Relaxed structures from a DFT study of a Si vacancy near the interface of SiO2 on Si(001) (model 3)

They can include metastable forms and reference structures, such as a clean host or a free molecule. Learned potentials proposed many of the starting structures, and made any amorphous part.

A periodic cell (H12O138Si265, charge +2), relaxed in HSE06:
415
Lattice="10.8886 10.8886 0 -10.8886 10.8886 0 0.5359 0.1607 30.0152" pbc="T T T"
O 2.853 8.147 0.171
O -8.076 8.152 0.182
O -2.563 2.691 0.27
O -2.533 13.538 0.323
Si 1.701 7.058 0.606
Si -6.96 9.284 0.628
Si 3.974 9.26 0.634
Si -6.464 14.983 0.638
Si 4.401 14.965 0.63
Si 1.67 17.948 0.649
Si -9.601 12.141 0.706
Si -1.445 3.755 0.846
Si -3.428 7.356 0.787
Si -1.75 9.095 0.768
Si 1.271 12.14 0.8
Si -3.603 12.403 0.846
Si 7.267 12.426 0.777
Si -3.389 18.206 0.789
Si -1.721 19.959 0.751
Si -1.416 14.549 0.987
Si 2.843 5.384 1.879
Si -5.326 8.172 1.935
Si 2.822 16.252 1.873
Si -2.561 5.498 1.98
Si 0.072 8.174 1.988
Si 5.626 8.173 1.959
Si -8.063 10.894 1.971
Si 2.861 10.916 2.011
Si -2.532 16.354 2.031
Si 0.103 19.074 1.993
Si 8.327 10.822 2.096
Si -5.21 13.623 2.074
Si 5.69 13.639 2.053
Si 0.064 2.599 2.173
Si -2.54 10.797 2.211
Si 0.023 13.276 2.421
Si 4.25 6.742 3.245
Si 1.588 9.418 3.242
Si 1.487 4.073 3.329
Si -6.678 12.257 3.331
Si 1.468 14.927 3.342
Si 4.212 17.627 3.271
Si -3.905 4.152 3.402
Si -1.185 6.77 3.395
Si -4.098 9.54 3.399
Si -9.432 9.557 3.357
Si 6.873 9.551 3.412
Si 4.276 12.257 3.353
Si -3.884 14.99 3.416
Si -1.155 17.663 3.404
Si 9.647 12.144 3.517
Si -1.192 11.806 3.879
Si -8.036 8.144 4.641
Si 0.168 5.427 4.739
Si -5.299 5.495 4.715
Si 2.893 8.119 4.694
Si -2.604 8.213 4.656
Si -8.037 13.619 4.699
Si 2.917 13.66 4.676
Si -5.307 16.334 4.744
Si -2.59 19.046 4.705
Si -2.581 2.735 4.751
Si -5.376 10.923 4.77
Si 5.578 10.921 4.774
Si -2.573 13.544 4.807
Si 0.178 16.305 4.758
Si 0.152 21.731 4.823
Si -1.255 9.785 5.831
Si -1.203 4.076 6.095
Si 4.181 4.114 6.073
Si 1.498 6.828 6.066
Si -3.934 6.859 6.086
Si -6.728 9.517 6.064
Si 4.219 9.52 6.061
Si -9.39 12.265 6.096
Si -4.036 12.301 6.131
Si 6.944 12.284 6.114
Si -1.224 14.971 6.093
Si 4.256 15.024 6.105
Si -3.952 17.713 6.083
Si 1.524 17.702 6.071
Si -1.249 20.385 6.116
Si 1.688 12.465 6.263
Si 0.118 8.329 7.26
Si -2.574 5.469 7.408
Si -5.327 8.201 7.429
Si 5.571 8.18 7.449
Si 2.852 10.845 7.441
Si -8.057 10.887 7.443
Si -2.61 10.948 7.407
Si 5.595 13.652 7.449
Si -2.599 16.331 7.436
Si 0.134 19.033 7.439
Si 0.139 2.722 7.465
Si 2.844 5.48 7.455
Si 8.3 10.9 7.458
Si 0.093 13.632 7.49
Si -5.366 13.67 7.469
Si 2.874 16.364 7.452
Si -1.214 6.901 8.682
Si 1.495 4.099 8.799
Si 4.212 6.83 8.82
Si 1.445 9.542 8.784
Si -3.963 9.563 8.777
Si 6.917 9.556 8.804
Si -6.709 12.274 8.781
Si -1.258 12.252 8.837
Si 4.208 12.307 8.771
Si 9.655 12.259 8.828
Si -3.96 14.994 8.81
Si 1.531 14.994 8.814
Si 6.964 15.012 8.804
Si -1.226 17.68 8.786
Si 4.23 17.727 8.824
Si 1.467 20.418 8.796
Si 0.129 5.503 10.085
Si -2.597 8.177 10.089
Si 8.284 8.157 10.116
Si 5.538 10.934 10.139
Si -5.334 10.955 10.129
Si 2.858 2.744 10.165
Si 5.586 5.468 10.174
Si 2.822 8.197 10.156
Si 0.118 10.891 10.174
Si -2.617 13.637 10.192
Si 2.867 13.622 10.171
Si 8.291 13.638 10.18
Si 0.124 16.325 10.153
Si 5.6 16.355 10.164
Si 2.839 19.087 10.168
Si 0.125 21.772 10.172
Si 1.508 1.366 11.501
Si -1.216 4.145 11.489
Si 4.236 4.098 11.525
Si -3.922 6.833 11.506
Si 1.488 6.792 11.501
Si 6.953 6.826 11.522
Si -1.272 9.507 11.481
Si 9.619 9.505 11.48
Si -6.694 9.605 11.496
Si 4.169 9.604 11.5
Si -4.021 12.299 11.542
Si 1.508 12.25 11.508
Si 6.866 12.309 11.526
Si -1.223 14.988 11.536
Si 4.248 14.99 11.525
Si 1.502 17.672 11.508
Si 0.158 2.744 12.811
Si 0.063 8.106 12.822
Si -5.313 8.236 12.789
Si 5.561 8.235 12.793
Si -2.682 10.852 12.798
Si 8.2 10.851 12.786
Si 0.16 13.606 12.845
Si 0.064 18.989 12.819
Si -2.572 5.472 12.894
Si 2.898 5.463 12.872
Si -8.038 10.94 12.923
Si 2.84 10.934 12.937
Si 2.904 16.346 12.879
Si -2.578 16.354 12.908
Si -5.338 13.677 12.98
Si 5.552 13.671 12.978
Si 9.587 12.233 14.019
Si 1.427 9.45 14.12
Si -1.294 12.21 14.05
Si 1.435 20.343 14.103
Si 1.551 4.064 14.197
Si 4.269 6.902 14.184
Si -4.013 9.533 14.237
Si 6.868 9.537 14.232
Si 1.554 14.947 14.206
Si 4.277 17.793 14.18
Si -1.24 6.807 14.31
Si -3.93 15.061 14.328
Si 6.962 15.066 14.315
Si -1.237 17.692 14.311
Si -6.699 12.306 14.366
Si 4.188 12.305 14.369
Si 10.87 10.777 15.345
Si -0.015 10.764 15.378
Si 2.812 8.185 15.508
Si -2.516 13.572 15.505
Si 8.369 13.575 15.493
Si 2.813 19.078 15.498
Si 0.206 5.4 15.552
Si -5.13 5.776 15.632
Si 5.754 5.775 15.637
Si -2.652 8.196 15.63
Si 8.235 8.197 15.621
Si 0.207 16.286 15.558
Si 3.024 2.981 15.738
Si -5.316 10.909 15.659
Si 5.568 10.905 15.662
Si 3.026 13.868 15.745
O 1.033 0.906 16.075
O 1.043 11.786 16.095
Si -0.795 3.666 16.742
Si 4.203 4.639 16.846
Si -0.789 14.55 16.752
Si 4.207 15.528 16.841
Si 1.776 6.568 16.86
Si -6.888 9.637 16.876
Si 4 9.631 16.888
Si -1.505 9.762 16.884
Si 9.385 9.769 16.862
Si -3.632 12.053 16.899
Si 7.254 12.055 16.891
Si 1.78 17.46 16.855
Si 0.798 2.029 17.221
O 2.314 2.62 17.222
Si 0.805 12.913 17.236
O 2.32 13.508 17.231
Si -3.991 7.134 17.254
Si 6.902 7.136 17.252
O 2.998 5.617 17.392
O -2.553 10.921 17.401
O 8.34 10.926 17.387
O 3.004 16.51 17.384
H -7.807 10.576 17.576
H 3.083 10.571 17.587
H -1.219 4.065 18.094
O -5.882 14.909 18.114
O 5.008 14.91 18.11
H -1.21 14.954 18.104
O 1.043 7.21 18.157
O -0.914 8.995 18.202
O -4.147 12.909 18.185
O 6.741 12.907 18.18
O 1.052 18.103 18.156
O -0.901 19.891 18.175
Si -5.528 8.539 18.386
Si 5.374 8.54 18.393
O 0.277 1.256 18.538
O 0.288 12.142 18.555
O -3.35 4.461 18.891
O -1.349 6.45 18.943
Si -0.287 7.683 18.928
Si -4.594 14.305 18.867
Si 6.294 14.303 18.863
O -3.351 15.356 18.897
O -1.344 17.349 18.934
Si -0.282 18.583 18.916
Si -2.916 6.019 19.136
Si -2.909 16.913 19.137
O -4.916 9.817 19.231
O 5.981 9.827 19.229
O -6.13 7.518 19.527
O 4.803 7.515 19.549
Si 0.02 1.259 20.131
Si 0.018 12.131 20.146
O 0.163 8.132 20.411
O -5.068 14.007 20.363
O 5.819 14.013 20.36
O 0.158 19.04 20.399
O -1.567 12.065 20.518
O 9.327 12.089 20.517
O 0.667 2.619 20.673
O -3.174 6.294 20.727
Si -5.243 10.392 20.717
Si 5.652 10.41 20.712
O -10.194 10.79 20.716
O 0.691 10.773 20.73
O -6.226 11.668 20.748
O 4.658 11.677 20.736
O 0.656 13.489 20.704
O -3.155 17.189 20.732
O -7.637 13.833 21.031
O 3.243 13.842 21.021
Si -6.327 7.66 21.137
Si 4.599 7.672 21.157
Si -6.174 13.215 21.224
Si 4.706 13.222 21.218
O 7.039 10.903 21.347
O 1.612 4.965 21.418
Si 0.042 9.43 21.367
O -3.854 10.874 21.358
O 1.584 15.843 21.44
Si 0.045 20.338 21.356
O 3.082 7.247 21.501
O -5.975 9.194 21.534
O 4.932 9.213 21.539
O 3.044 18.13 21.488
Si 1.782 3.345 21.577
O -1.54 9.688 21.608
O 9.353 9.712 21.603
Si -2.298 11.115 21.621
Si 8.595 11.139 21.618
Si 1.777 14.225 21.591
O -5.363 6.685 21.979
O 5.574 6.723 22.02
Si -3.878 6.095 22.18
Si -3.84 16.984 22.193
Si 2.358 6.068 22.333
Si 2.327 16.96 22.34
O -3.915 15.425 22.637
O -3.93 4.543 22.655
O 5.215 13.383 22.746
O 0.772 9.153 22.77
O -5.66 13.379 22.752
O 0.784 20.065 22.754
O 1.506 2.824 23.076
O 3.489 5.234 23.136
O -2.143 11.786 23.073
O 8.743 11.806 23.071
O 1.531 13.694 23.092
O 3.458 16.138 23.154
O 1.374 6.703 23.437
O -3.158 6.934 23.367
O 1.339 17.607 23.434
O -3.086 17.774 23.394
Si -4.68 14.356 23.592
Si 6.188 14.355 23.599
H 1.953 3.23 23.821
H 1.953 14.129 23.835
Si 0.671 8.06 23.947
Si 0.687 18.989 23.948
O -0.852 7.715 24.271
O -0.837 18.694 24.314
O -3.664 13.426 24.433
O 7.198 13.418 24.44
Si -2.797 12.065 24.51
Si 8.089 12.072 24.511
Si 3.932 5.082 24.667
Si -2.294 7.2 24.707
O -5.551 15.19 24.674
O 5.303 15.179 24.678
Si 3.915 15.988 24.681
Si -2.248 18.091 24.74
O -3.712 10.792 24.962
O 7.195 10.78 24.961
O 1.423 19.567 25.246
O 2.752 4.184 25.338
O 1.361 8.639 25.271
O 4.076 6.527 25.356
O 2.722 15.125 25.373
O 4.094 17.436 25.356
O -2.16 5.805 25.54
O -1.569 12.293 25.537
O 9.318 12.319 25.532
O -2.031 16.722 25.598
O 7.943 8.326 25.686
O -2.924 8.353 25.668
O 5.436 8.803 25.749
O -5.436 8.812 25.788
Si 6.884 9.523 25.939
H -7.996 10.611 25.947
H 2.84 10.596 25.901
Si -3.99 9.538 25.953
O 0.772 2.657 26.196
O 0.763 13.539 26.163
Si 4.541 7.632 26.437
Si 2.147 9.421 26.438
Si -6.334 7.633 26.458
Si -8.711 9.435 26.451
Si 2.056 3.528 26.635
Si -0.727 13.088 26.645
Si 2.029 14.416 26.642
Si -0.728 2.211 26.653
O -1.516 3.591 27.005
Si -1.906 5.168 27.002
O -1.527 14.454 27.015
O -7.643 8.361 27.075
O 3.236 8.365 27.055
Si -1.897 16.035 27.053
O -7.74 13.459 27.346
O 3.133 13.466 27.338
O -5.606 15.021 27.447
O 5.317 15.006 27.444
O 6.918 10.134 27.453
O -3.927 10.163 27.462
O 1.659 4.73 27.636
O -5.487 6.801 27.576
O 5.383 6.817 27.573
O 1.096 9.916 27.576
O 1.102 20.819 27.565
O -0.68 5.998 27.704
O 1.594 15.555 27.69
O -5.445 12.335 27.836
O 5.385 12.306 27.761
O -3.303 16.221 27.817
O -3.267 5.344 27.855
O 10.344 12.04 27.878
O -0.521 12.051 27.885
O -0.733 16.788 27.913
Si -6.305 13.684 28.044
Si 4.578 13.678 28.017
Si -4.874 16.315 28.109
Si 6.038 16.303 28.118
Si -4.697 11.08 28.545
Si 6.162 11.094 28.503
Si 0.594 5.494 28.568
Si 11.023 10.735 28.572
Si 0.161 10.756 28.581
Si 0.588 16.29 28.704
O 9.928 9.701 29.194
O -0.949 9.759 29.235
O 1.389 6.695 29.321
O -5.785 10.156 29.318
O 5.096 10.192 29.344
H -3.157 7.279 29.367
O 1.392 17.522 29.368
H -3.158 18.114 29.382
O 7.219 11.784 29.503
O 0.027 4.444 29.645
O -3.636 11.7 29.602
O -6.497 14.001 29.626
O 4.399 13.973 29.605
H 2.364 2.337 29.726
O -5.107 16.222 29.723
O 5.778 16.204 29.727
O 0.144 15.222 29.843
O -9.954 11.204 29.898
O 1.019 11.233 29.869
H 2.335 13.367 29.961

A periodic cell (H12O138Si265, charge +1, net moment 1 μB), relaxed in HSE06:
415
Lattice="10.8886 10.8886 0 -10.8886 10.8886 0 0.5359 0.1607 30.0152" pbc="T T T"
H 1.796 13.246 -0.001
O -8.086 8.146 0.179
O 2.849 8.165 0.18
O -2.551 2.693 0.269
O -2.543 13.533 0.327
Si 1.692 7.087 0.633
Si -6.967 9.273 0.63
Si 3.976 9.275 0.645
Si -6.472 14.994 0.65
Si 4.401 14.963 0.636
Si -9.599 12.139 0.714
Si 1.667 17.938 0.657
Si -3.421 7.362 0.794
Si -1.744 9.105 0.793
Si 1.276 12.15 0.821
Si 7.273 12.433 0.781
Si -3.389 18.203 0.798
Si -1.721 19.957 0.757
Si -1.436 3.758 0.851
Si -3.618 12.402 0.851
Si -1.42 14.532 1.003
Si 2.84 5.402 1.889
Si -5.335 8.159 1.932
Si 2.812 16.236 1.879
Si -2.547 5.506 1.985
Si 0.085 8.218 2.027
Si 5.627 8.178 1.963
Si -8.066 10.887 1.976
Si 2.879 10.927 2.015
Si -2.533 16.347 2.036
Si 0.1 19.066 1.998
Si 8.328 10.823 2.099
Si -5.22 13.627 2.078
Si 5.701 13.646 2.055
Si 0.07 2.602 2.179
Si -2.566 10.802 2.219
Si 0.003 13.247 2.445
Si 1.486 4.083 3.335
Si 4.252 6.753 3.259
Si 1.59 9.49 3.305
Si -6.686 12.257 3.334
Si 1.471 14.897 3.349
Si 4.207 17.613 3.272
Si -3.897 4.16 3.404
Si -1.183 6.79 3.402
Si -4.119 9.532 3.396
Si -9.434 9.55 3.362
Si 6.875 9.553 3.418
Si 4.283 12.275 3.356
Si -3.889 14.987 3.424
Si -1.155 17.653 3.411
Si 9.649 12.145 3.519
Si -1.221 11.774 3.906
Si 2.848 19.02 4.643
Si 0.167 5.44 4.744
Si -5.302 5.486 4.723
Si 2.902 8.138 4.7
Si -2.624 8.215 4.662
Si -8.041 13.624 4.703
Si 2.909 13.636 4.702
Si -5.307 16.336 4.747
Si -2.588 19.042 4.706
Si -2.578 2.736 4.753
Si -5.387 10.921 4.773
Si 5.576 10.923 4.777
Si -2.584 13.538 4.809
Si 0.175 16.283 4.756
Si 0.152 21.728 4.825
Si -1.282 9.819 5.792
Si -1.203 4.083 6.096
Si 4.177 4.12 6.076
Si 1.497 6.848 6.064
Si -3.943 6.856 6.082
Si -6.735 9.51 6.065
Si 4.222 9.526 6.081
Si -9.392 12.266 6.097
Si -4.048 12.3 6.136
Si 1.576 12.282 6.069
Si 6.945 12.285 6.115
Si -1.216 14.94 6.1
Si 4.25 15.004 6.089
Si -3.945 17.706 6.089
Si 1.522 17.683 6.07
Si -1.247 20.38 6.118
Si 0.107 8.361 7.236
Si -2.576 5.474 7.408
Si -5.336 8.194 7.431
Si -8.061 10.884 7.444
Si -2.624 10.942 7.409
Si 2.858 10.886 7.426
Si 0.14 13.574 7.432
Si -2.588 16.317 7.431
Si 2.873 16.343 7.448
Si 0.136 19.022 7.436
Si 0.138 2.726 7.465
Si 2.84 5.492 7.452
Si 5.581 8.18 7.45
Si 8.302 10.899 7.457
Si -5.374 13.672 7.471
Si 5.594 13.651 7.451
Si -1.212 6.918 8.664
Si 1.494 4.106 8.796
Si 4.216 6.833 8.818
Si -3.973 9.562 8.775
Si 1.459 9.557 8.755
Si 6.923 9.555 8.808
Si -6.714 12.273 8.782
Si -1.247 12.255 8.806
Si 4.217 12.286 8.765
Si 9.656 12.259 8.827
Si -3.957 14.99 8.808
Si 1.515 14.956 8.782
Si 6.964 15.011 8.799
Si -1.221 17.668 8.786
Si 4.222 17.714 8.819
Si 1.465 20.411 8.795
Si 0.126 5.515 10.075
Si -2.599 8.177 10.084
Si 2.82 8.205 10.142
Si 5.549 10.941 10.141
Si -5.339 10.952 10.13
Si 0.138 16.305 10.137
Si -2.597 19.04 10.113
Si 2.854 2.746 10.163
Si 5.589 5.466 10.169
Si 0.121 10.89 10.154
Si -2.606 13.628 10.178
Si 2.875 13.616 10.154
Si 8.292 13.639 10.179
Si 5.6 16.352 10.162
Si 2.838 19.079 10.165
Si 0.126 21.769 10.169
Si 1.507 1.365 11.499
Si -1.214 4.149 11.482
Si 4.238 4.097 11.521
Si -3.921 6.832 11.5
Si 1.492 6.797 11.491
Si 6.956 6.824 11.519
Si -1.268 9.51 11.468
Si 9.622 9.501 11.48
Si -6.697 9.601 11.494
Si 4.173 9.604 11.492
Si 1.511 12.248 11.493
Si -4.016 12.297 11.533
Si 6.876 12.304 11.53
Si -1.219 14.983 11.526
Si 4.246 14.983 11.516
Si 1.5 17.661 11.5
Si 0.158 2.747 12.807
Si 0.065 8.107 12.813
Si -5.312 8.234 12.786
Si 5.562 8.234 12.788
Si -2.678 10.849 12.791
Si 8.209 10.851 12.789
Si 0.163 13.601 12.835
Si 0.069 18.983 12.815
Si -2.572 5.472 12.89
Si 2.899 5.465 12.865
Si -8.039 10.937 12.922
Si 2.841 10.934 12.927
Si -2.574 16.349 12.9
Si 2.908 16.341 12.873
Si -5.335 13.673 12.974
Si 5.555 13.671 12.973
Si -1.291 12.208 14.044
Si 9.595 12.232 14.022
Si 1.429 9.451 14.113
Si 1.434 20.34 14.102
Si 1.553 4.065 14.191
Si 4.271 6.902 14.18
Si -4.01 9.532 14.232
Si 6.871 9.535 14.228
Si 1.556 14.944 14.2
Si 4.278 17.79 14.175
Si -1.237 6.807 14.304
Si -3.927 15.058 14.322
Si 6.963 15.064 14.311
Si -1.236 17.688 14.306
Si -6.698 12.305 14.362
Si 4.189 12.303 14.362
Si 10.874 10.775 15.347
Si -0.013 10.762 15.373
Si 0.208 5.4 15.548
Si 2.812 8.185 15.504
Si -2.514 13.569 15.499
Si 8.37 13.574 15.491
Si 2.815 19.074 15.496
Si -5.13 5.772 15.629
Si 5.756 5.773 15.633
Si -2.65 8.195 15.626
Si 8.236 8.194 15.618
Si 0.21 16.283 15.553
Si 3.025 2.982 15.732
Si -5.314 10.908 15.656
Si 5.57 10.905 15.658
Si 3.027 13.865 15.74
O 1.042 0.894 16.088
O 1.044 11.779 16.098
Si -0.793 3.664 16.737
Si -0.789 14.548 16.747
Si 4.205 4.638 16.841
Si 4.208 15.526 16.838
Si 1.777 6.567 16.855
Si -6.886 9.634 16.873
Si 4.002 9.631 16.883
Si -1.504 9.761 16.879
Si 9.385 9.767 16.857
Si -3.63 12.052 16.895
Si 7.256 12.053 16.888
Si 1.781 17.457 16.852
Si 0.801 2.028 17.22
O 2.315 2.623 17.219
Si 0.806 12.912 17.232
O 2.321 13.507 17.229
Si -3.989 7.131 17.251
Si 6.902 7.135 17.251
O 3 5.617 17.39
O -2.551 10.919 17.401
O 8.34 10.923 17.387
O 3.005 16.507 17.386
H -7.802 10.57 17.578
H 3.088 10.568 17.589
H -1.211 4.065 18.091
O -5.882 14.907 18.112
O 5.008 14.908 18.11
H -1.211 14.951 18.099
O 1.045 7.206 18.157
O -0.913 8.994 18.2
O -4.144 12.908 18.184
O 6.742 12.904 18.18
O 1.052 18.099 18.155
O -0.902 19.889 18.174
Si -5.525 8.535 18.381
Si 5.373 8.538 18.389
O 0.281 1.265 18.545
O 0.29 12.145 18.556
O -3.349 4.458 18.896
O -1.348 6.449 18.947
Si -0.285 7.682 18.925
Si -4.595 14.303 18.864
Si 6.295 14.3 18.861
O -3.352 15.354 18.902
O -1.345 17.347 18.936
Si -0.283 18.581 18.913
Si -2.916 6.018 19.134
Si -2.912 16.913 19.136
O -4.915 9.813 19.231
O 5.981 9.824 19.232
O -6.126 7.515 19.528
O 4.797 7.515 19.546
Si 0.018 1.259 20.134
Si 0.019 12.132 20.144
O 0.164 8.133 20.409
O -5.072 14.005 20.36
O 5.817 14.009 20.358
O 0.156 19.038 20.398
O -1.567 12.064 20.517
O 9.323 12.085 20.517
O 0.659 2.616 20.692
O -3.173 6.293 20.728
Si -5.242 10.389 20.715
Si 5.651 10.405 20.713
O -10.198 10.788 20.719
O 0.692 10.774 20.731
O -6.226 11.665 20.749
O 4.657 11.674 20.74
O 0.654 13.489 20.708
O -3.154 17.19 20.733
O -7.642 13.826 21.035
O 3.242 13.839 21.025
Si -6.324 7.658 21.136
Si 4.595 7.668 21.153
Si -6.176 13.212 21.224
Si 4.707 13.22 21.217
O 1.61 4.961 21.424
Si 0.043 9.43 21.365
O -3.853 10.871 21.356
O 7.036 10.9 21.353
O 1.585 15.842 21.441
Si 0.042 20.335 21.355
O 3.077 7.245 21.5
O -5.973 9.193 21.534
O 4.93 9.209 21.54
O 3.047 18.128 21.49
Si 1.78 3.341 21.587
O -1.538 9.689 21.608
O 9.349 9.709 21.605
Si -2.298 11.115 21.619
Si 8.593 11.136 21.62
Si 1.776 14.224 21.593
O -5.36 6.685 21.983
O 5.568 6.715 22.014
Si -3.874 6.095 22.181
Si -3.843 16.982 22.192
Si 2.354 6.068 22.336
Si 2.329 16.958 22.341
O -3.916 15.422 22.636
O -3.929 4.542 22.656
O 5.215 13.383 22.746
O 0.774 9.154 22.767
O -5.661 13.379 22.751
O 0.78 20.061 22.754
O 1.51 2.823 23.088
O 3.487 5.237 23.139
O -2.146 11.788 23.07
O 8.744 11.807 23.072
O 1.528 13.695 23.095
O 3.457 16.133 23.155
O 1.367 6.702 23.436
O -3.154 6.931 23.37
O 1.344 17.606 23.436
O -3.099 17.773 23.398
Si -4.682 14.355 23.592
Si 6.188 14.356 23.6
H 1.959 3.231 23.832
H 1.95 14.128 23.84
Si 0.671 8.063 23.948
Si 0.683 18.985 23.948
O -0.854 7.727 24.273
O -0.842 18.68 24.303
O -3.666 13.425 24.433
O 7.198 13.419 24.439
Si -2.798 12.065 24.509
Si 8.093 12.075 24.514
Si 3.933 5.088 24.67
Si -2.293 7.204 24.711
O -5.553 15.191 24.672
O 5.302 15.178 24.678
Si 3.912 15.986 24.684
Si -2.254 18.087 24.742
O -3.714 10.792 24.959
O 7.202 10.782 24.963
O 2.751 4.196 25.343
O 1.367 8.638 25.269
O 1.408 19.565 25.25
O 4.084 6.536 25.351
O 2.72 15.124 25.378
O 4.09 17.436 25.353
O -2.149 5.812 25.546
O -1.567 12.292 25.532
O 9.323 12.331 25.531
O -2.038 16.719 25.601
O 7.947 8.329 25.686
O -2.929 8.355 25.669
O -5.442 8.813 25.784
O 5.441 8.809 25.755
Si 6.891 9.527 25.945
H -8.004 10.607 25.939
H 2.839 10.595 25.906
Si -3.997 9.541 25.954
O 0.767 2.681 26.205
O 0.763 13.535 26.165
Si 4.546 7.635 26.441
Si 2.146 9.42 26.443
Si -6.339 7.634 26.457
Si -8.72 9.435 26.452
Si 2.051 3.551 26.646
Si -0.727 13.084 26.647
Si 2.03 14.41 26.649
Si -0.73 2.221 26.661
O -1.524 3.598 27.012
Si -1.907 5.177 27.013
O -1.531 14.449 27.01
O -7.65 8.361 27.07
O 3.237 8.365 27.056
Si -1.899 16.029 27.057
O 3.138 13.46 27.337
O -7.751 13.477 27.356
O 5.314 15.007 27.442
O 6.93 10.14 27.455
O -3.939 10.169 27.459
O -5.604 15.021 27.45
O 1.66 4.765 27.635
O -5.494 6.802 27.574
O 5.388 6.816 27.571
O 1.089 9.911 27.572
O 1.1 20.824 27.566
O -0.686 6.007 27.72
O 1.594 15.545 27.7
O -5.469 12.333 27.838
O 5.392 12.305 27.757
O -3.303 16.217 27.821
O -3.274 5.353 27.852
O -0.526 12.045 27.881
O 10.344 12.042 27.877
O -0.729 16.778 27.911
Si 4.582 13.676 28.02
Si -6.313 13.69 28.053
Si -4.874 16.314 28.116
Si 6.03 16.305 28.121
Si -4.712 11.081 28.549
Si 6.168 11.096 28.509
Si 0.594 5.511 28.585
Si 11.02 10.738 28.578
Si 0.17 10.76 28.589
Si 0.584 16.276 28.716
O 9.927 9.7 29.195
O 1.376 6.713 29.348
O -0.933 9.772 29.259
O -5.795 10.149 29.316
O 5.106 10.189 29.342
H -3.146 7.286 29.372
O 1.385 17.511 29.376
H -3.156 18.114 29.389
O 7.226 11.794 29.502
O 0.037 4.439 29.643
O -3.652 11.709 29.597
O -6.502 14.013 29.632
O 4.408 13.968 29.605
H 2.369 2.329 29.73
O -5.11 16.227 29.727
O 5.77 16.207 29.726
O 1.055 11.258 29.845
O 0.133 15.208 29.848
O -9.958 11.208 29.9
